Relaxed structures from a DFT study of Cu at the Σ3 (110) twist grain boundary in bcc Mo

They can include metastable forms and reference structures, such as a clean host or a free molecule. Learned potentials proposed many of the starting structures, and made any amorphous part.

A periodic cell (1 Cu and 155 Mo atoms), relaxed in r2SCAN with the first 24 atoms held:
156
Lattice="7.7178 5.4573 0 -7.7178 5.4573 0 -1.2939 -1.0299 29.1011" pbc="T T T"
Mo -3.859 4.106 0.008
Mo 3.859 4.106 0.008
Mo -3.859 6.834 0.008
Mo 3.859 6.834 0.008
Mo -1.278 2.285 0.075
Mo 1.276 3.164 0.08
Mo -1.278 5.014 0.075
Mo 6.44 5.014 0.075
Mo -6.442 5.892 0.08
Mo 1.276 5.893 0.08
Mo -1.278 7.742 0.075
Mo 1.276 8.621 0.08
Mo -3.873 1.317 26.81
Mo 1.288 2.204 26.816
Mo -3.873 4.046 26.81
Mo 3.845 4.046 26.81
Mo -6.43 4.932 26.816
Mo 1.288 4.933 26.816
Mo -3.873 6.774 26.81
Mo 1.288 7.661 26.816
Mo -1.293 0.379 26.88
Mo -1.293 3.108 26.88
Mo -1.293 5.836 26.88
Mo -1.293 8.565 26.88
Mo -0.005 1.38 2.289
Mo 2.569 2.295 2.275
Mo -2.579 3.199 2.277
Mo -0.005 4.109 2.288
Mo -5.148 5.024 2.276
Mo 2.57 5.024 2.276
Mo -2.579 5.928 2.276
Mo 5.139 5.927 2.275
Mo -0.005 6.838 2.289
Mo 2.57 7.753 2.275
Mo -2.579 8.657 2.276
Mo -0.005 9.566 2.289
Mo -1.299 2.31 4.504
Mo 1.276 3.216 4.505
Mo -3.869 4.127 4.502
Mo 3.848 4.127 4.501
Mo -1.298 5.041 4.507
Mo 6.421 5.041 4.508
Mo -6.44 5.944 4.505
Mo 1.278 5.946 4.503
Mo -3.869 6.856 4.501
Mo 3.849 6.856 4.501
Mo -1.299 7.768 4.507
Mo 1.277 8.672 4.506
Mo -0.016 1.418 6.741
Mo 2.56 2.324 6.741
Mo -2.591 3.238 6.735
Mo -0.017 4.146 6.733
Mo -5.159 5.054 6.739
Mo 2.558 5.054 6.738
Mo -2.592 5.967 6.738
Mo 5.128 5.966 6.736
Mo -0.018 6.875 6.74
Mo 2.558 7.783 6.741
Mo -2.591 8.694 6.735
Mo -0.017 9.602 6.736
Mo -1.308 2.346 8.97
Mo 1.262 3.255 8.96
Mo -3.88 4.162 8.974
Mo 3.835 4.163 8.97
Mo -1.308 5.072 8.964
Mo 6.404 5.066 8.975
Mo -6.453 5.975 8.965
Mo 1.262 5.981 8.967
Mo -3.882 6.891 8.969
Mo 3.837 6.89 8.968
Mo -1.308 7.807 8.969
Mo 1.272 8.717 8.975
Mo -0.028 1.457 11.177
Mo 2.532 2.368 11.18
Mo -2.604 3.266 11.195
Mo -0.029 4.185 11.186
Mo -5.151 5.12 11.227
Mo 2.546 5.091 11.191
Mo -2.596 6 11.193
Mo 5.119 5.998 11.189
Mo -0.027 6.912 11.183
Mo 2.543 7.811 11.195
Mo -2.62 8.699 11.218
Mo -0.024 9.641 11.187
Mo -1.307 2.407 13.388
Mo 1.261 3.271 13.39
Mo -3.888 4.136 13.442
Mo 3.833 4.16 13.43
Mo 6.41 5.143 13.378
Mo -1.351 5.168 13.397
Mo -6.464 5.997 13.398
Mo 1.246 6.007 13.399
Cu -3.906 6.881 13.438
Mo 3.833 6.872 13.44
Mo -1.307 7.898 13.408
Mo 1.263 8.734 13.402
Mo -0.019 1.266 15.682
Mo -2.6 2.124 15.733
Mo 2.575 2.97 15.693
Mo -0.019 3.991 15.695
Mo -2.597 4.845 15.737
Mo 5.117 4.843 15.721
Mo -5.15 5.714 15.694
Mo 2.558 5.732 15.741
Mo -0.025 6.713 15.701
Mo -2.602 7.559 15.701
Mo -0.022 9.447 15.697
Mo -5.162 2.997 15.758
Mo -1.3 0.324 17.934
Mo 1.277 2.141 17.922
Mo -1.296 3.052 17.935
Mo 3.849 3.948 17.931
Mo -3.875 3.957 17.944
Mo -6.451 4.878 17.94
Mo 1.276 4.864 17.927
Mo -1.301 5.782 17.94
Mo -3.866 6.683 17.944
Mo 3.848 6.678 17.949
Mo 1.268 7.6 17.943
Mo -1.297 8.511 17.937
Mo -0.013 1.247 20.153
Mo -2.582 2.161 20.16
Mo -5.159 3.064 20.158
Mo 2.56 3.064 20.156
Mo -0.012 3.976 20.153
Mo -2.581 4.887 20.165
Mo 5.137 4.885 20.16
Mo -5.155 5.796 20.151
Mo 2.562 5.79 20.156
Mo -0.013 6.706 20.153
Mo -2.583 7.616 20.157
Mo -0.012 9.437 20.158
Mo -1.296 0.357 22.396
Mo -3.867 1.268 22.388
Mo 1.275 2.171 22.389
Mo -1.294 3.083 22.395
Mo -3.869 3.998 22.39
Mo 3.85 3.996 22.389
Mo -6.445 4.901 22.389
Mo 1.274 4.901 22.39
Mo -1.297 5.814 22.394
Mo -3.867 6.726 22.389
Mo 1.274 7.627 22.391
Mo -1.295 8.542 22.395
Mo -0.01 1.285 24.616
Mo -2.58 2.188 24.616
Mo -5.155 3.103 24.603
Mo 2.562 3.103 24.604
Mo -7.729 4.014 24.615
Mo -0.01 4.014 24.614
Mo -2.578 4.916 24.615
Mo 5.138 4.917 24.615
Mo -5.155 5.831 24.605
Mo 2.563 5.83 24.604
Mo -0.01 6.743 24.616
Mo -2.579 7.645 24.615

A periodic cell (1 Cu and 155 Mo atoms), relaxed in r2SCAN with the first 24 atoms held:
156
Lattice="7.7178 5.4573 0 -7.7178 5.4573 0 -1.2939 -1.0299 29.1011" pbc="T T T"
Mo -3.859 4.106 0.008
Mo 3.859 4.106 0.008
Mo -3.859 6.834 0.008
Mo 3.859 6.834 0.008
Mo -1.278 2.285 0.075
Mo 1.276 3.164 0.08
Mo -1.278 5.014 0.075
Mo 6.44 5.014 0.075
Mo -6.442 5.892 0.08
Mo 1.276 5.893 0.08
Mo -1.278 7.742 0.075
Mo 1.276 8.621 0.08
Mo -3.873 1.317 26.81
Mo 1.288 2.204 26.816
Mo -3.873 4.046 26.81
Mo 3.845 4.046 26.81
Mo -6.43 4.932 26.816
Mo 1.288 4.933 26.816
Mo -3.873 6.774 26.81
Mo 1.288 7.661 26.816
Mo -1.293 0.379 26.88
Mo -1.293 3.108 26.88
Mo -1.293 5.836 26.88
Mo -1.293 8.565 26.88
Mo -0.001 1.363 2.289
Mo 2.574 2.277 2.276
Mo -2.575 3.182 2.276
Mo -0.001 4.09 2.289
Mo -5.143 5.005 2.276
Mo 2.575 5.006 2.276
Mo -2.573 5.911 2.272
Mo 5.143 5.911 2.276
Mo 0 6.82 2.29
Mo 2.572 7.734 2.273
Mo -2.575 8.638 2.275
Mo 0 9.55 2.289
Mo -1.288 2.277 4.507
Mo 1.286 3.182 4.506
Mo -3.86 4.094 4.493
Mo 3.857 4.094 4.499
Mo -1.29 5.006 4.506
Mo 6.428 5.006 4.506
Mo -6.433 5.911 4.506
Mo 1.287 5.91 4.505
Mo -3.861 6.824 4.502
Mo 3.858 6.823 4.502
Mo -1.29 7.735 4.506
Mo 1.286 8.64 4.505
Mo -0.003 1.367 6.737
Mo 2.574 2.279 6.733
Mo -2.579 3.189 6.733
Mo -0.002 4.096 6.735
Mo -5.143 5.002 6.735
Mo 2.566 4.994 6.746
Mo -2.58 5.914 6.737
Mo 5.139 5.911 6.731
Mo -0.002 6.824 6.733
Mo 2.575 7.733 6.739
Mo -2.572 8.653 6.744
Mo -0.003 9.552 6.735
Mo -1.306 2.283 8.945
Mo -6.422 5.91 8.946
Mo 1.264 3.155 8.999
Mo -3.863 4.097 8.97
Mo 3.855 4.096 8.963
Mo -1.291 5.013 8.96
Mo 6.445 5.039 9
Mo 1.286 5.915 8.963
Mo -3.862 6.825 8.965
Mo 3.855 6.825 8.965
Mo -1.293 7.735 8.963
Mo 1.284 8.639 8.959
Cu -0.005 1.373 11.171
Mo 2.588 2.286 11.183
Mo -2.557 3.168 11.178
Mo -0.014 4.105 11.171
Mo -5.172 5.027 11.181
Mo 2.564 5.007 11.185
Mo -2.579 5.918 11.189
Mo 5.122 5.909 11.185
Mo -0.004 6.829 11.176
Mo 2.571 7.733 11.19
Mo -2.575 8.644 11.184
Mo 0.004 9.552 11.171
Mo 1.247 3.133 13.324
Mo 6.464 5.071 13.32
Mo -1.296 2.332 13.387
Mo -3.864 4.08 13.448
Mo -1.278 5.032 13.374
Mo -6.433 5.885 13.39
Mo 1.277 5.902 13.384
Mo -3.858 6.806 13.441
Mo 3.849 6.813 13.441
Mo -1.284 7.763 13.38
Mo 1.273 8.634 13.38
Mo 3.854 4.08 13.452
Mo -0.001 1.308 15.677
Mo -2.587 2.205 15.739
Mo -5.142 3.096 15.742
Mo 2.566 3.103 15.72
Mo -0.004 4.034 15.666
Mo -2.585 4.936 15.732
Mo 5.143 4.934 15.711
Mo -5.14 5.829 15.746
Mo 2.581 5.827 15.75
Mo -0.004 6.767 15.674
Mo -2.591 7.666 15.741
Mo -0.003 9.501 15.667
Mo -1.29 0.382 17.93
Mo 1.281 2.211 17.93
Mo -1.288 3.111 17.933
Mo -3.861 4.022 17.947
Mo 3.856 4.022 17.942
Mo -6.439 4.939 17.933
Mo 1.279 4.937 17.933
Mo -1.288 5.839 17.936
Mo 3.858 6.748 17.945
Mo -3.862 6.754 17.945
Mo 1.279 7.668 17.936
Mo -1.289 8.571 17.932
Mo -0.006 1.297 20.151
Mo -2.574 2.209 20.159
Mo -5.151 3.113 20.157
Mo 2.566 3.114 20.157
Mo -0.005 4.026 20.152
Mo -2.574 4.938 20.158
Mo 5.144 4.937 20.158
Mo -5.152 5.843 20.158
Mo 2.567 5.842 20.157
Mo -0.006 6.755 20.153
Mo -2.575 7.667 20.157
Mo -0.006 9.484 20.152
Mo -1.291 0.388 22.397
Mo -3.863 1.301 22.391
Mo 1.278 2.205 22.39
Mo -1.29 3.117 22.396
Mo -3.863 4.03 22.391
Mo 3.855 4.029 22.39
Mo -6.44 4.933 22.39
Mo 1.278 4.933 22.39
Mo -1.291 5.846 22.396
Mo -3.863 6.759 22.39
Mo 1.278 7.662 22.39
Mo -1.291 8.574 22.396
Mo -0.008 1.302 24.615
Mo -2.576 2.205 24.615
Mo -5.152 3.12 24.604
Mo 2.565 3.12 24.604
Mo -7.725 4.031 24.615
Mo -0.008 4.031 24.615
Mo -2.576 4.934 24.614
Mo 5.141 4.934 24.615
Mo -5.152 5.849 24.604
Mo 2.565 5.849 24.603
Mo -0.008 6.759 24.614
Mo -2.576 7.663 24.615

A slab (1 Cu and 155 Mo atoms), relaxed in r2SCAN with the first 24 atoms held:
156
Lattice="7.7178 5.4573 0 -7.7178 5.4573 0 0 0 39.62" pbc="T T F"
Mo 1.286 2.173 17.513
Mo -3.873 4.019 17.513
Mo 3.845 4.019 17.513
Mo -6.432 4.901 17.513
Mo 1.286 4.902 17.513
Mo -3.873 6.747 17.513
Mo 3.845 6.748 17.513
Mo 1.286 7.63 17.513
Mo -1.294 3.096 17.575
Mo -1.294 5.824 17.575
Mo 6.424 5.825 17.575
Mo -1.294 8.553 17.575
Mo 2.565 3.096 19.814
Mo -5.153 5.824 19.814
Mo 2.565 5.825 19.814
Mo 2.565 8.553 19.814
Mo -0.017 2.171 19.882
Mo -2.57 4.021 19.882
Mo 5.148 4.021 19.882
Mo -0.017 4.9 19.882
Mo -2.57 6.75 19.882
Mo 5.148 6.75 19.882
Mo -0.017 7.628 19.882
Mo -0.017 10.357 19.882
Mo -0.052 1.314 6.517
Mo -2.589 2.177 6.493
Mo 2.548 3.14 6.515
Mo 0.003 4.015 6.493
Mo -2.534 4.878 6.517
Mo 5.123 4.931 6.508
Cu -5.152 5.825 6.542
Mo 2.566 5.825 6.474
Mo 0.008 6.718 6.508
Mo -2.596 7.623 6.53
Mo 2.584 8.509 6.515
Mo 0.01 9.484 6.53
Mo 1.3 2.155 8.592
Mo -1.293 3.096 8.639
Mo -3.886 4.037 8.592
Mo 3.841 4.017 8.611
Mo 1.276 4.915 8.628
Mo -1.289 5.815 8.624
Mo 6.421 5.835 8.624
Mo 3.856 6.734 8.628
Mo 1.291 7.632 8.611
Mo -1.293 8.553 8.601
Mo -6.465 4.903 8.656
Mo -3.839 6.746 8.656
Mo -0.01 1.282 10.864
Mo -2.584 2.196 10.853
Mo 2.562 3.098 10.861
Mo -0.002 3.996 10.853
Mo -2.576 4.91 10.864
Mo 5.143 4.911 10.859
Mo -5.152 5.825 10.86
Mo 2.566 5.825 10.866
Mo -0.011 6.738 10.859
Mo -2.576 7.649 10.855
Mo 2.57 8.551 10.861
Mo -0.01 9.457 10.855
Mo 1.278 2.184 13.091
Mo -1.293 3.096 13.101
Mo -3.864 4.008 13.091
Mo 3.855 4.007 13.089
Mo -6.438 4.914 13.084
Mo 1.277 4.912 13.092
Mo -1.294 5.826 13.093
Mo 6.425 5.823 13.093
Mo -3.866 6.735 13.084
Mo 3.854 6.737 13.092
Mo 1.276 7.642 13.089
Mo -1.293 8.553 13.108
Mo -0.008 1.277 15.316
Mo -2.577 2.184 15.313
Mo 2.567 3.094 15.304
Mo -0.01 4.008 15.314
Mo -2.578 4.915 15.316
Mo 5.137 4.916 15.321
Mo -5.152 5.825 15.303
Mo 2.566 5.825 15.301
Mo -0.006 6.734 15.321
Mo -2.577 7.643 15.313
Mo 2.564 8.555 15.304
Mo -0.01 9.463 15.313
Mo 1.281 1.279 22.077
Mo -1.293 3.096 22.09
Mo 1.281 4.008 22.078
Mo -3.868 4.913 22.077
Mo 3.85 4.913 22.078
Mo -1.293 5.825 22.09
Mo 6.424 5.825 22.09
Mo 1.281 6.737 22.078
Mo -3.868 7.642 22.077
Mo 3.849 7.641 22.078
Mo -1.294 8.553 22.089
Mo 1.281 9.465 22.077
Mo -0.006 2.184 24.305
Mo 2.565 3.096 24.299
Mo -2.581 4.008 24.305
Mo 5.136 4.008 24.305
Mo -0.006 4.912 24.305
Mo -5.152 5.825 24.299
Mo 2.565 5.825 24.299
Mo -2.581 6.737 24.305
Mo 5.136 6.737 24.305
Mo -0.006 7.641 24.305
Mo 2.566 8.553 24.299
Mo -0.005 10.37 24.305
Mo 1.281 1.276 26.534
Mo -1.293 3.096 26.534
Mo 1.281 4.005 26.534
Mo -3.868 4.916 26.534
Mo 3.85 4.916 26.534
Mo -1.293 5.825 26.534
Mo 6.424 5.825 26.534
Mo 1.281 6.733 26.534
Mo -3.868 7.645 26.534
Mo 3.85 7.645 26.534
Mo -1.293 8.553 26.534
Mo 1.281 9.462 26.534
Mo -0.008 2.186 28.764
Mo 2.566 3.096 28.762
Mo -2.579 4.006 28.764
Mo 5.138 4.006 28.764
Mo -0.008 4.915 28.764
Mo -5.152 5.825 28.762
Mo 2.566 5.825 28.762
Mo -2.579 6.735 28.764
Mo 5.138 6.735 28.764
Mo -0.008 7.643 28.764
Mo 2.566 8.553 28.762
Mo -0.008 10.372 28.764
Mo 1.279 1.277 31.006
Mo -1.293 3.096 31.005
Mo 1.279 4.006 31.006
Mo -3.866 4.915 31.006
Mo 3.852 4.915 31.006
Mo -1.293 5.825 31.005
Mo 6.424 5.825 31.005
Mo 1.279 6.734 31.006
Mo -3.866 7.644 31.006
Mo 3.852 7.644 31.006
Mo -1.293 8.553 31.005
Mo 1.279 9.463 31.006
Mo -0.007 2.186 33.132
Mo 2.566 3.096 33.133
Mo -2.58 4.007 33.132
Mo 5.138 4.006 33.132
Mo -0.007 4.914 33.132
Mo -5.152 5.825 33.133
Mo 2.566 5.825 33.133
Mo -2.58 6.735 33.132
Mo 5.138 6.735 33.132
Mo -0.007 7.643 33.132
Mo 2.565 8.553 33.133
Mo -0.007 10.372 33.132

A slab (1 Cu and 156 Mo atoms), relaxed in r2SCAN with the first 24 atoms held:
157
Lattice="7.7178 5.4573 0 -7.7178 5.4573 0 0 0 39.62" pbc="T T F"
Mo 1.286 2.173 17.513
Mo -3.873 4.019 17.513
Mo 3.845 4.019 17.513
Mo -6.432 4.901 17.513
Mo 1.286 4.902 17.513
Mo -3.873 6.747 17.513
Mo 3.845 6.748 17.513
Mo 1.286 7.63 17.513
Mo -1.294 3.096 17.575
Mo -1.294 5.824 17.575
Mo 6.424 5.825 17.575
Mo -1.294 8.553 17.575
Mo 2.565 3.096 19.814
Mo -5.153 5.824 19.814
Mo 2.565 5.825 19.814
Mo 2.565 8.553 19.814
Mo -0.017 2.171 19.882
Mo -2.57 4.021 19.882
Mo 5.148 4.021 19.882
Mo -0.017 4.9 19.882
Mo -2.57 6.75 19.882
Mo 5.148 6.75 19.882
Mo -0.017 7.628 19.882
Mo -0.017 10.357 19.882
Mo -0.008 1.278 6.501
Mo -2.579 2.185 6.501
Mo 2.565 3.096 6.501
Mo -0.008 4.007 6.501
Mo -2.579 4.913 6.501
Mo 5.138 4.913 6.501
Mo -5.152 5.824 6.501
Mo 2.565 5.824 6.501
Mo -0.008 6.735 6.501
Mo -2.579 7.642 6.501
Mo 2.566 8.553 6.501
Mo -0.008 9.464 6.501
Mo 1.279 2.186 8.619
Mo -1.293 3.096 8.621
Mo -3.866 4.005 8.619
Mo 3.852 4.005 8.619
Mo -6.439 4.915 8.619
Mo 1.279 4.915 8.619
Mo -1.293 5.824 8.621
Mo 6.424 5.824 8.621
Mo -3.866 6.734 8.619
Mo 3.852 6.734 8.619
Mo 1.279 7.643 8.619
Mo -1.293 8.553 8.621
Mo -0.008 1.276 10.858
Mo -2.579 2.186 10.858
Mo 2.565 3.096 10.859
Mo -0.008 4.005 10.858
Mo -2.579 4.915 10.858
Mo 5.139 4.915 10.858
Mo -5.152 5.824 10.859
Mo 2.565 5.824 10.859
Mo -0.008 6.734 10.858
Mo -2.579 7.644 10.858
Mo 2.565 8.553 10.859
Mo -0.008 9.462 10.858
Mo 1.278 2.183 13.091
Mo -1.293 3.096 13.097
Mo -3.864 4.008 13.091
Mo 3.853 4.008 13.091
Mo -6.44 4.912 13.091
Mo 1.278 4.912 13.091
Mo -1.293 5.824 13.097
Mo 6.424 5.824 13.097
Mo -3.864 6.737 13.091
Mo 3.853 6.737 13.091
Mo 1.277 7.641 13.091
Mo -1.293 8.553 13.097
Mo -0.009 1.279 15.316
Mo -2.578 2.184 15.316
Mo 2.566 3.096 15.305
Mo -0.009 4.008 15.316
Mo -2.578 4.913 15.316
Mo 5.14 4.913 15.316
Mo -5.152 5.824 15.305
Mo 2.565 5.824 15.305
Mo -0.009 6.736 15.316
Mo -2.578 7.641 15.316
Mo 2.565 8.553 15.305
Mo -0.009 9.465 15.316
Mo 1.281 1.279 22.078
Mo -1.293 3.096 22.089
Mo 1.281 4.008 22.077
Mo -3.868 4.913 22.078
Mo 3.849 4.913 22.078
Mo -1.293 5.825 22.089
Mo 6.424 5.825 22.089
Mo 1.281 6.737 22.078
Mo -3.868 7.641 22.078
Mo 3.85 7.642 22.077
Mo -1.293 8.553 22.089
Mo 1.281 9.466 22.078
Mo -0.006 2.183 24.305
Mo 2.565 3.096 24.299
Mo -2.581 4.009 24.305
Mo 5.137 4.008 24.306
Mo -0.006 4.913 24.305
Mo -5.152 5.825 24.3
Mo 2.566 5.825 24.297
Mo -2.581 6.737 24.305
Mo 5.137 6.737 24.305
Mo -0.005 7.641 24.306
Mo 2.566 8.554 24.299
Mo -0.006 10.37 24.306
Mo 1.281 1.275 26.536
Mo -1.293 3.096 26.535
Mo 1.281 4.005 26.534
Mo -3.867 4.917 26.536
Mo 3.852 4.915 26.534
Mo -1.294 5.826 26.536
Mo 6.425 5.823 26.536
Mo 1.28 6.735 26.534
Mo -3.866 7.645 26.536
Mo 3.85 7.644 26.534
Mo -1.293 8.554 26.535
Mo 1.28 9.462 26.536
Mo -0.007 2.186 28.764
Mo 2.565 3.092 28.763
Mo -2.579 4.006 28.764
Mo 5.139 4.005 28.766
Mo -0.01 4.913 28.763
Mo -5.152 5.825 28.762
Mo 2.566 5.825 28.762
Mo -2.578 6.736 28.768
Mo 5.141 6.737 28.763
Mo -0.008 7.645 28.766
Mo 2.567 8.558 28.763
Mo -0.008 10.371 28.768
Mo 1.275 1.269 31.012
Mo -1.293 3.096 31.007
Mo 1.276 4 31
Mo -3.861 4.924 31.012
Mo 3.841 4.923 30.98
Mo -1.293 5.822 31.007
Mo 6.425 5.828 31.007
Mo 1.291 6.727 30.98
Mo -3.871 7.64 31.01
Mo 3.855 7.65 31
Mo -1.293 8.554 31.018
Mo 1.285 9.468 31.01
Mo -0.009 2.173 33.136
Mo 2.564 3.091 33.141
Mo -2.577 4.02 33.136
Mo 5.1 4.036 33.126
Mo -0.007 4.916 33.139
Mo -5.152 5.825 33.144
Mo 2.566 5.825 33.103
Mo 5.139 6.734 33.14
Mo 0.032 7.614 33.126
Mo 2.568 8.559 33.141
Mo -2.577 6.738 33.19
Mo -0.01 10.369 33.19
Cu -1.295 8.551 35.034
